Relaxed structures from a DFT study of the asymmetric 90° grain boundary (1 -1 0)/(0 0 -1) in D023 Al3Zr

They can include metastable forms and reference structures, such as a clean host or a free molecule. Learned potentials proposed many of the starting structures, and made any amorphous part.

A form of the boundary (132 Al and 44 Zr atoms), relaxed in r2SCAN:
176
Lattice="9.0065 0 0.002 3.556 10.7451 0.0014 2.0388 2.3123 31.7613" pbc="T T T"
Al 2.925 2.013 -0.002
Zr 3.7 4.737 0.012
Al 4.703 7.385 0.031
Al 9.644 8.734 0.001
Zr 5.48 10.109 0.017
Al 9.448 1.346 1.41
Al 5.392 2.686 1.4
Al 10.338 4.029 1.41
Al 6.277 5.373 1.42
Al 11.235 6.72 1.426
Al 7.163 8.06 1.433
Al 12.119 9.394 1.426
Al 8.057 10.75 1.41
Al 6.959 0.676 2.797
Zr 2.79 2.057 2.845
Zr 7.99 3.313 2.815
Al 3.827 4.702 2.849
Al 8.734 6.052 2.803
Zr 9.764 8.692 2.829
Zr 4.562 7.43 2.916
Al 5.599 10.059 2.853
Al 5.431 2.732 4.21
Al 8.064 10.682 4.22
Al 9.45 1.351 4.323
Al 10.339 4.019 4.321
Al 6.281 5.387 4.256
Al 11.216 6.731 4.337
Al 7.163 8.045 4.263
Al 12.092 9.399 4.339
Zr 7.031 0.651 5.59
Al 3.202 1.921 5.606
Al 7.848 3.386 5.648
Zr 8.832 6.019 5.587
Zr 3.739 4.768 5.673
Al 9.629 8.711 5.699
Zr 5.485 10.06 5.676
Al 4.618 7.412 6.073
Al 6.428 5.363 7.097
Al 7.289 7.982 7.097
Al 5.707 2.627 7.182
Al 8.34 10.61 7.18
Al 10.986 6.779 7.268
Al 11.874 9.5 7.267
Al 8.971 1.505 7.36
Al 9.86 4.18 7.362
Al 2.385 0.818 7.832
Al 3.205 3.291 7.829
Zr 6.884 0.699 9.34
Zr 8.657 6.085 9.314
Al 9.586 8.751 9.343
Al 7.744 3.401 9.428
Al 5.965 6.972 9.48
Zr 3.279 7.86 9.549
Zr 6.868 9.63 9.549
Al 4.194 1.594 9.637
Zr 5.09 4.303 9.55
Al 2.363 5.212 9.561
Al 4.131 10.525 9.557
Zr 1.396 2.52 9.719
Al 7.787 7.851 11.535
Al 8.619 1.583 11.61
Al 6 2.492 11.576
Al 3.28 3.407 11.647
Al 9.524 4.341 11.605
Al 6.883 5.197 11.552
Al 4.165 6.083 11.589
Al 10.424 6.994 11.55
Al 5.058 8.754 11.585
Al 11.317 9.663 11.556
Al 8.686 10.528 11.558
Al 5.942 11.431 11.643
Zr 1.46 2.503 13.628
Zr 5.065 4.295 13.623
Zr 8.653 6.089 13.632
Zr 3.251 7.87 13.612
Zr 6.847 9.654 13.613
Zr 10.429 11.448 13.634
Al 4.176 1.602 13.75
Al 5.956 6.976 13.749
Al 9.553 8.763 13.732
Al 7.764 3.397 13.759
Al 2.351 5.193 13.76
Al 4.13 10.554 13.757
Al 8.676 1.604 15.882
Al 5.969 2.499 15.884
Al 3.261 3.401 15.882
Al 9.565 4.294 15.883
Al 6.86 5.187 15.885
Al 4.151 6.082 15.881
Al 10.457 6.977 15.879
Al 7.749 7.872 15.876
Al 5.044 8.765 15.877
Al 11.347 9.659 15.879
Al 8.639 10.56 15.877
Al 5.932 11.455 15.879
Al 10.479 2.505 18.004
Al 5.055 4.296 18.029
Al 8.653 6.083 18.012
Al 12.257 7.866 18.001
Al 6.845 9.662 18.001
Al 10.432 11.457 18.011
Zr 4.18 1.612 18.126
Zr 7.761 3.405 18.147
Zr 11.357 5.189 18.149
Zr 5.956 6.97 18.129
Zr 9.543 8.764 18.137
Zr 13.149 10.556 18.133
Al 8.666 1.628 20.118
Al 11.329 9.653 20.114
Al 5.923 2.531 20.202
Al 3.291 3.396 20.205
Al 9.55 4.305 20.175
Al 6.822 5.208 20.225
Al 4.184 6.065 20.21
Al 10.443 6.976 20.171
Al 7.726 7.862 20.209
Al 5.085 8.718 20.156
Al 8.609 10.567 20.185
Al 5.989 11.476 20.151
Zr 13.212 10.539 22.042
Al 10.414 11.465 22.124
Al 10.477 2.534 22.204
Zr 7.741 3.429 22.212
Zr 11.33 5.199 22.212
Al 12.245 7.847 22.2
Zr 9.519 8.756 22.21
Al 8.643 6.087 22.281
Al 6.865 9.658 22.333
Al 5.023 4.308 22.418
Zr 5.952 6.974 22.447
Zr 7.725 12.36 22.421
Al 11.403 9.768 23.932
Al 12.223 12.241 23.929
Al 4.749 8.879 24.398
Al 5.637 11.554 24.401
Al 2.734 3.559 24.494
Al 3.623 6.28 24.493
Al 6.268 2.449 24.581
Al 8.902 10.432 24.578
Al 7.319 5.077 24.664
Al 8.18 7.696 24.664
Al 9.99 5.648 25.687
Zr 9.123 2.999 26.084
Al 4.98 4.348 26.062
Zr 10.869 8.291 26.088
Al 6.76 9.673 26.113
Zr 5.777 7.04 26.174
Al 11.407 11.138 26.155
Zr 7.578 12.408 26.171
Al 2.517 3.66 27.422
Al 3.393 6.328 27.424
Al 4.269 9.04 27.44
Al 5.159 11.708 27.437
Al 6.544 2.377 27.54
Al 7.445 5.014 27.498
Al 8.327 7.672 27.505
Al 9.177 10.328 27.551
Zr 10.046 5.629 28.844
Al 9.009 3 28.908
Zr 4.844 4.367 28.931
Al 10.781 8.357 28.912
Zr 6.618 9.746 28.946
Zr 11.818 11.002 28.915
Al 5.874 7.007 28.957
Al 7.649 12.383 28.963
Al 2.489 3.665 30.335
Al 7.445 4.999 30.328
Al 3.373 6.339 30.335
Al 8.331 7.687 30.341
Al 6.551 2.31 30.351
Al 4.27 9.03 30.351
Al 9.216 10.373 30.361
Al 5.16 11.713 30.351
Zr 9.128 2.95 31.744
Al 9.906 5.674 31.73
Zr 10.909 8.322 31.748

A form of the boundary (126 Al and 42 Zr atoms), relaxed in r2SCAN:
168
Lattice="9.0065 0 -0.0004 3.556 10.7451 0.0056 0.9173 2.7584 30.1704" pbc="T T T"
Al 2.463 0.692 -0.002
Al 4.25 6.047 0
Zr 9.093 7.419 0.006
Zr 5.247 8.696 0.005
Al 4.949 1.347 1.428
Al 9.896 2.69 1.401
Al 5.835 4.027 1.425
Al 1.779 5.376 1.397
Al 6.725 6.715 1.416
Al 2.667 8.057 1.397
Al 7.615 9.398 1.423
Al 3.556 10.744 1.397
Zr 2.589 0.636 2.83
Al 7.404 2.018 2.849
Al 3.38 3.351 2.848
Zr 8.19 4.737 2.838
Zr 4.362 6.005 2.838
Zr 9.981 10.108 2.827
Al 9.182 7.394 2.869
Al 5.16 8.727 2.871
Al 10.774 5.377 4.149
Al 11.673 8.06 4.147
Al 0.891 2.688 4.152
Al 3.565 10.746 4.156
Al 4.944 1.328 4.326
Al 5.833 4.027 4.333
Al 6.73 6.733 4.262
Al 7.621 9.414 4.293
Al 2.461 0.689 5.664
Zr 7.286 2.026 5.737
Zr 3.474 3.294 5.736
Al 8.284 4.679 5.681
Al 4.259 6.016 5.681
Al 10.112 10.082 5.662
Zr 9.026 7.467 5.819
Zr 5.328 8.687 5.822
Al 9.891 2.687 6.784
Al 1.783 5.374 6.757
Al 2.675 8.08 6.761
Al 12.563 10.769 6.79
Al 6.623 6.402 6.963
Al 7.78 9.894 7.064
Al 5.808 3.951 7.258
Al 4.989 1.453 8.009
Zr 2.071 0.836 8.61
Zr 8.786 4.596 8.617
Zr 3.79 6.245 8.621
Zr 10.52 9.945 8.615
Al 7.953 1.875 8.679
Al 2.865 3.548 8.674
Al 9.893 7.195 8.738
Al 4.454 9.008 8.746
Zr 7.169 8.083 8.978
Al 6.295 5.433 9.317
Al 6.264 0.991 10.723
Al 3.682 1.847 10.726
Al 0.93 2.726 10.653
Al 1.829 5.389 10.711
Al 11.654 8.108 10.745
Al 12.542 10.814 10.69
Al 7.207 3.546 10.834
Al 4.465 4.458 10.846
Al 8.978 9.044 10.829
Al 6.278 9.927 10.826
Al 8.189 6.33 10.895
Al 5.311 7.275 10.897
Zr 9.055 4.5 12.817
Zr 10.78 9.906 12.82
Zr 5.338 11.702 12.79
Al 8.103 1.835 12.938
Zr 5.407 2.708 12.862
Al 2.722 3.613 12.944
Al 6.3 5.401 12.945
Zr 3.563 6.32 12.85
Zr 7.178 8.119 12.854
Al 9.891 7.221 12.986
Al 4.466 9.019 12.979
Al 8.063 10.799 12.992
Al 3.601 1.838 15.085
Al 0.913 2.722 15.086
Al 7.223 3.619 15.084
Al 4.496 4.52 15.084
Al 1.796 5.408 15.085
Al 8.097 6.309 15.083
Al 5.381 7.21 15.086
Al 11.682 8.111 15.084
Al 8.982 8.999 15.085
Al 6.255 9.901 15.085
Al 12.566 10.798 15.083
Al 9.877 11.681 15.084
Al 5.415 2.721 17.177
Al 9.012 4.501 17.19
Al 3.587 6.299 17.183
Al 7.178 8.118 17.224
Al 10.757 9.907 17.225
Al 5.375 11.684 17.231
Zr 2.698 3.614 17.349
Zr 6.3 5.401 17.315
Zr 9.916 7.2 17.318
Zr 8.072 10.812 17.307
Zr 8.14 1.817 17.379
Zr 4.423 9.019 17.352
Al 7.201 3.592 19.343
Al 4.5 4.476 19.34
Al 8.168 6.244 19.272
Al 5.289 7.19 19.274
Al 9.013 9.061 19.323
Al 6.271 9.973 19.335
Al 3.659 1.784 19.44
Al 1.825 5.412 19.424
Al 9.796 11.672 19.443
Al 0.937 2.705 19.479
Al 11.65 8.13 19.458
Al 12.549 10.794 19.516
Al 7.183 8.087 20.852
Zr 6.309 5.437 21.191
Al 9.024 4.511 21.423
Al 3.586 6.324 21.431
Zr 9.688 7.275 21.548
Al 10.613 9.971 21.494
Al 5.525 11.644 21.49
Zr 2.958 3.575 21.554
Zr 4.692 8.924 21.552
Zr 11.407 12.684 21.559
Al 8.489 12.066 22.16
Al 7.671 9.569 22.911
Al 5.698 3.625 23.105
Al 6.855 7.118 23.206
Al 0.915 2.751 23.379
Al 10.804 5.44 23.408
Al 11.696 8.145 23.412
Al 12.594 10.832 23.384
Zr 8.15 4.832 24.347
Zr 4.452 6.053 24.35
Zr 10.004 10.225 24.433
Zr 6.192 11.493 24.432
Al 3.367 3.438 24.507
Al 9.219 7.504 24.488
Al 5.195 8.84 24.488
Al 11.018 12.831 24.505
Al 7.645 9.492 25.836
Al 8.534 12.192 25.843
Al 5.857 4.106 25.876
Al 6.749 6.786 25.907
Al 9.914 2.773 26.013
Al 10.811 5.459 26.021
Al 2.705 8.143 26.02
Al 12.588 10.832 26.017
Zr 3.497 3.411 27.342
Al 8.319 4.793 27.298
Al 4.297 6.126 27.3
Zr 9.116 7.515 27.331
Zr 5.288 8.783 27.331
Al 10.099 10.169 27.321
Al 6.074 11.502 27.32
Zr 10.889 12.883 27.339
Al 5.864 4.121 28.745
Al 7.643 9.493 28.744
Al 8.529 12.172 28.741
Al 9.922 2.776 28.772
Al 10.811 5.462 28.772
Al 6.754 6.804 28.753
Al 11.7 8.144 28.772
Al 12.589 10.829 28.768
Zr 8.231 4.823 30.164
Zr 4.386 6.1 30.163
Al 9.229 7.473 30.169
Al 11.015 12.828 30.171

A form of the boundary (132 Al and 44 Zr atoms), relaxed in r2SCAN:
176
Lattice="9.0065 0 0.0046 3.556 10.7451 0.0012 -2.3711 -2.1854 31.9748" pbc="T T T"
Zr 8.202 4.738 0.016
Al 9.205 7.385 0.036
Al 5.149 8.731 0.001
Zr 9.981 10.11 0.021
Al -0.004 0.003 1.41
Al 4.945 1.345 1.41
Al 0.889 2.689 1.401
Al 5.835 4.031 1.41
Al 1.773 5.371 1.42
Al 6.732 6.719 1.429
Al 2.657 8.062 1.435
Al 7.616 9.395 1.428
Al 2.451 0.678 2.787
Zr 7.295 2.058 2.84
Zr 3.486 3.313 2.809
Al 4.227 6.053 2.796
Zr 5.256 8.695 2.821
Al 8.333 4.704 2.859
Zr 9.064 7.432 2.929
Al 10.103 10.058 2.863
Al 0.003 -0.061 4.219
Al 0.928 2.734 4.212
Al 4.952 1.351 4.325
Al 5.843 4.018 4.322
Al 1.784 5.388 4.266
Al 6.711 6.73 4.331
Al 2.66 8.04 4.271
Al 7.586 9.401 4.335
Zr 2.531 0.655 5.571
Al 7.686 1.925 5.604
Al 3.36 3.379 5.638
Zr 4.33 6.016 5.572
Zr 8.249 4.78 5.695
Al 5.12 8.716 5.674
Zr 9.985 10.048 5.699
Al 9.114 7.414 6.076
Al 1.961 5.348 7.116
Al 2.821 7.976 7.116
Al 0.302 -0.136 7.179
Al 1.221 2.622 7.182
Al 4.496 1.503 7.348
Al 5.386 4.161 7.343
Al 6.447 6.781 7.261
Al 7.345 9.528 7.26
Al 6.917 0.815 7.841
Al 7.732 3.271 7.835
Zr 4.186 6.08 9.242
Zr 2.383 0.701 9.281
Zr 7.86 7.838 9.426
Al 5.143 8.737 9.417
Al 3.261 3.397 9.49
Zr 9.625 4.292 9.487
Zr 11.43 9.618 9.492
Al 5.11 -0.219 9.614
Al 6.897 5.196 9.612
Al 10.544 6.951 9.595
Al 8.702 1.596 9.747
Zr 5.916 2.515 9.673
Al 0.65 -0.216 11.686
Al 4.157 1.576 11.713
Al 1.516 2.495 11.698
Al 5.062 4.326 11.709
Al 2.401 5.17 11.664
Al 8.697 6.069 11.691
Al 5.988 6.982 11.654
Al 3.32 7.851 11.654
Al 9.597 8.756 11.687
Al 6.873 9.636 11.659
Al 6.932 0.67 11.756
Al 7.827 3.399 11.758
Al 2.42 0.693 13.814
Al 6.011 2.488 13.817
Al 9.606 4.281 13.842
Al 4.191 6.074 13.81
Al 7.792 7.86 13.812
Al 11.39 9.647 13.835
Zr 10.494 6.967 13.944
Zr 5.092 8.754 13.94
Zr 5.122 -0.204 13.959
Zr 8.727 1.587 13.97
Zr 3.304 3.383 13.958
Zr 6.897 5.181 13.956
Al 3.326 -1.094 15.988
Al 0.615 -0.202 15.988
Al 6.923 0.696 15.999
Al 4.22 1.592 15.993
Al 1.509 2.489 15.99
Al 7.809 3.381 15.995
Al 5.104 4.279 15.988
Al 2.399 5.177 15.981
Al 8.699 6.069 15.985
Al 5.988 6.966 15.982
Al 3.285 7.862 15.977
Al 9.593 8.76 15.987
Zr 5.116 -0.196 18.036
Zr -0.286 1.591 18.032
Zr 3.31 3.376 18.02
Zr 6.904 5.174 18.017
Zr 1.48 6.971 18.006
Zr 5.085 8.762 18.016
Al -1.182 -1.089 18.141
Al 0.602 4.277 18.134
Al 2.416 0.698 18.164
Al 6.017 2.484 18.166
Al 4.196 6.07 18.159
Al 7.788 7.865 18.162
Al 2.381 5.159 20.218
Al 3.276 7.888 20.22
Al 3.335 -1.078 20.317
Al 0.61 -0.198 20.289
Al 6.888 0.707 20.322
Al 4.219 1.576 20.322
Al 1.51 2.489 20.285
Al 7.807 3.388 20.312
Al 5.145 4.232 20.267
Al 8.692 6.063 20.278
Al 6.051 6.982 20.263
Al 9.557 8.774 20.29
Al 1.506 6.961 22.228
Zr 4.292 6.043 22.303
Al -0.336 1.607 22.381
Al 3.311 3.362 22.364
Al 5.097 8.777 22.362
Zr -1.222 -1.06 22.484
Zr 2.348 0.72 22.55
Zr 0.583 4.266 22.489
Al 6.947 5.161 22.485
Al 5.064 -0.179 22.559
Zr 6.021 2.478 22.734
Zr 7.824 7.856 22.695
Al 2.476 5.287 24.14
Al 3.29 7.743 24.135
Al 4.822 4.397 24.633
Al 5.711 7.055 24.628
Al 2.863 -0.97 24.715
Al 3.76 1.776 24.715
Al 8.987 5.936 24.794
Al 9.906 8.694 24.797
Al 7.387 0.582 24.86
Al 8.247 3.21 24.86
Al 1.094 1.144 25.9
Zr 0.223 -1.49 26.277
Al 5.087 -0.158 26.302
Zr 1.959 3.778 26.281
Al 6.848 5.179 26.338
Zr 5.877 2.542 26.404
Al 2.521 6.633 26.372
Zr 7.677 7.903 26.405
Al 2.622 -0.843 27.641
Al 3.497 1.828 27.645
Al 7.548 0.518 27.705
Al 8.423 3.17 27.71
Al 4.364 4.54 27.654
Al 5.256 7.207 27.651
Al 9.28 5.824 27.764
Al 10.205 8.619 27.757
Zr 1.143 1.126 29.047
Al 0.105 -1.501 29.113
Al 1.875 3.854 29.116
Zr 2.913 6.5 29.136
Zr 4.951 -0.137 29.155
Al 5.98 2.505 29.18
Zr 6.722 5.245 29.167
Al 7.756 7.88 29.189
Al 2.591 -0.837 30.547
Al 7.551 0.496 30.541
Al 3.476 1.839 30.547
Al 8.435 3.187 30.556
Al 4.373 4.527 30.566
Al 9.319 5.869 30.575
Al 5.263 7.213 30.566
Al 10.212 8.555 30.566
Al 1.003 1.173 31.94
Zr 0.227 -1.552 31.955
Al 5.059 -0.174 31.975
Zr 2.006 3.819 31.96

A form of the boundary (126 Al and 42 Zr atoms), relaxed in r2SCAN:
168
Lattice="9.0065 0 0.0015 3.556 10.7451 0.0002 1.6237 2.4408 30.4025" pbc="T T T"
Al 2.452 0.681 -0.003
Zr 7.312 2.046 0.008
Al 8.32 4.697 0.006
Zr 9.095 7.423 0.003
Al 10.115 10.063 0.002
Al 4.944 1.351 1.422
Al 9.893 2.686 1.411
Al 5.837 4.031 1.419
Al 10.784 5.374 1.408
Al 6.724 6.715 1.417
Al 11.677 8.059 1.409
Al 7.608 9.4 1.42
Al 12.56 10.744 1.409
Zr 2.567 0.641 2.82
Zr 8.209 4.734 2.839
Zr 4.357 6.013 2.832
Al 5.138 8.733 2.846
Zr 9.985 10.108 2.823
Al 7.424 2.018 2.861
Al 3.358 3.361 2.851
Al 9.195 7.385 2.857
Al 4.934 1.356 4.249
Al 9.886 2.691 4.214
Al 10.772 5.375 4.207
Al 6.729 6.721 4.248
Al 11.666 8.057 4.215
Al 7.599 9.405 4.247
Al 12.56 10.751 4.222
Al 5.835 4.025 4.251
Al 10.029 10.096 5.628
Al 2.436 0.684 5.659
Al 4.219 6.06 5.675
Zr 9.085 7.433 5.744
Zr 7.306 2.047 5.758
Zr 3.434 3.336 5.772
Al 8.275 4.712 5.778
Zr 5.23 8.706 5.76
Al 4.851 1.219 6.928
Al 9.902 2.682 6.937
Al 5.835 4.182 6.916
Al 10.77 5.367 6.921
Al 6.633 6.592 6.915
Al 11.67 8.126 6.937
Al 7.612 9.566 6.932
Al 12.544 10.7 6.963
Zr 9.963 10.12 8.429
Zr 4.125 6.071 8.637
Zr 6.023 11.434 8.629
Al 2.946 3.487 8.816
Al 4.758 8.87 8.81
Al 8.339 1.676 8.869
Al 10.162 7.106 8.873
Zr 5.678 2.597 9.088
Al 6.842 5.184 9.121
Zr 7.484 7.947 9.083
Al 1.234 2.557 10.787
Al 2.122 5.254 10.799
Al 3.021 7.971 10.788
Al 3.898 10.617 10.772
Al 3.925 1.644 10.944
Al 7.643 3.443 10.931
Al 8.521 6.107 10.936
Al 5.671 7.044 10.945
Al 6.608 9.761 10.932
Al 10.218 11.492 10.949
Al 4.8 4.401 10.956
Al 9.345 8.862 10.955
Zr 5.751 2.564 12.943
Zr 7.524 7.943 12.945
Zr 9.383 4.345 12.951
Zr 3.938 6.149 12.965
Zr 11.149 9.723 12.954
Zr 5.718 11.516 12.953
Al 8.468 1.664 13.06
Al 3.053 3.456 13.078
Al 6.661 5.248 13.093
Al 10.244 7.044 13.068
Al 4.826 8.837 13.056
Al 8.429 10.62 13.14
Al 3.959 1.667 15.197
Al 1.263 2.562 15.207
Al 7.564 3.458 15.204
Al 4.857 4.359 15.194
Al 2.15 5.246 15.206
Al 8.446 6.148 15.208
Al 5.745 7.037 15.194
Al 3.035 7.939 15.195
Al 9.334 8.826 15.208
Al 6.628 9.727 15.198
Al 12.928 10.623 15.195
Al 10.233 11.518 15.205
Al 5.763 2.565 17.262
Al 9.365 4.348 17.347
Al 3.948 6.141 17.334
Al 7.53 7.937 17.309
Al 11.138 9.729 17.324
Al 5.723 11.521 17.342
Zr 8.473 1.669 17.449
Zr 3.042 3.462 17.449
Zr 10.253 7.036 17.438
Zr 6.667 5.242 17.457
Zr 4.808 8.84 17.451
Zr 8.44 10.621 17.459
Al 4.847 4.323 19.447
Al 9.392 8.784 19.446
Al 3.973 1.693 19.453
Al 7.583 3.424 19.471
Al 8.52 6.141 19.457
Al 5.67 7.078 19.466
Al 6.548 9.742 19.471
Al 10.266 11.541 19.459
Al 10.293 2.567 19.63
Al 11.171 5.214 19.615
Al 12.069 7.931 19.603
Al 12.958 10.628 19.616
Zr 6.707 5.238 21.319
Al 7.349 8 21.281
Zr 8.514 10.588 21.314
Al 4.029 6.079 21.529
Al 5.852 11.509 21.533
Al 9.433 4.315 21.592
Al 11.245 9.698 21.587
Zr 8.168 1.751 21.773
Zr 10.066 7.114 21.765
Zr 4.228 3.065 21.973
Al 1.647 2.485 23.44
Al 6.579 3.619 23.47
Al 2.521 5.059 23.466
Al 7.558 6.593 23.487
Al 3.422 7.818 23.482
Al 8.356 9.003 23.486
Al 4.289 10.503 23.465
Al 9.341 11.966 23.475
Zr 8.962 4.479 24.643
Al 5.916 8.473 24.624
Zr 10.757 9.849 24.63
Zr 6.885 11.138 24.644
Zr 5.106 5.752 24.658
Al 9.973 7.125 24.727
Al 11.756 12.501 24.743
Al 4.163 3.089 24.774
Al 1.631 2.434 26.18
Al 6.592 3.78 26.155
Al 2.525 5.128 26.188
Al 7.462 6.464 26.155
Al 3.42 7.81 26.195
Al 8.356 9.16 26.151
Al 4.305 10.494 26.188
Al 9.257 11.829 26.154
Al 4.996 5.8 27.545
Al 6.768 11.167 27.541
Zr 4.206 3.077 27.579
Al 9.053 4.452 27.557
Zr 9.834 7.172 27.57
Zr 5.982 8.451 27.563
Al 10.833 9.824 27.551
Zr 11.625 12.544 27.582
Al 1.631 2.441 28.994
Al 6.583 3.785 28.983
Al 2.514 5.126 28.993
Al 7.467 6.47 28.985
Al 3.407 7.81 28.995
Al 8.354 9.154 28.983
Al 4.298 10.498 28.991
Al 9.247 11.834 28.981
Zr 5.097 5.762 30.399
Al 5.871 8.488 30.397
Zr 6.879 11.139 30.395
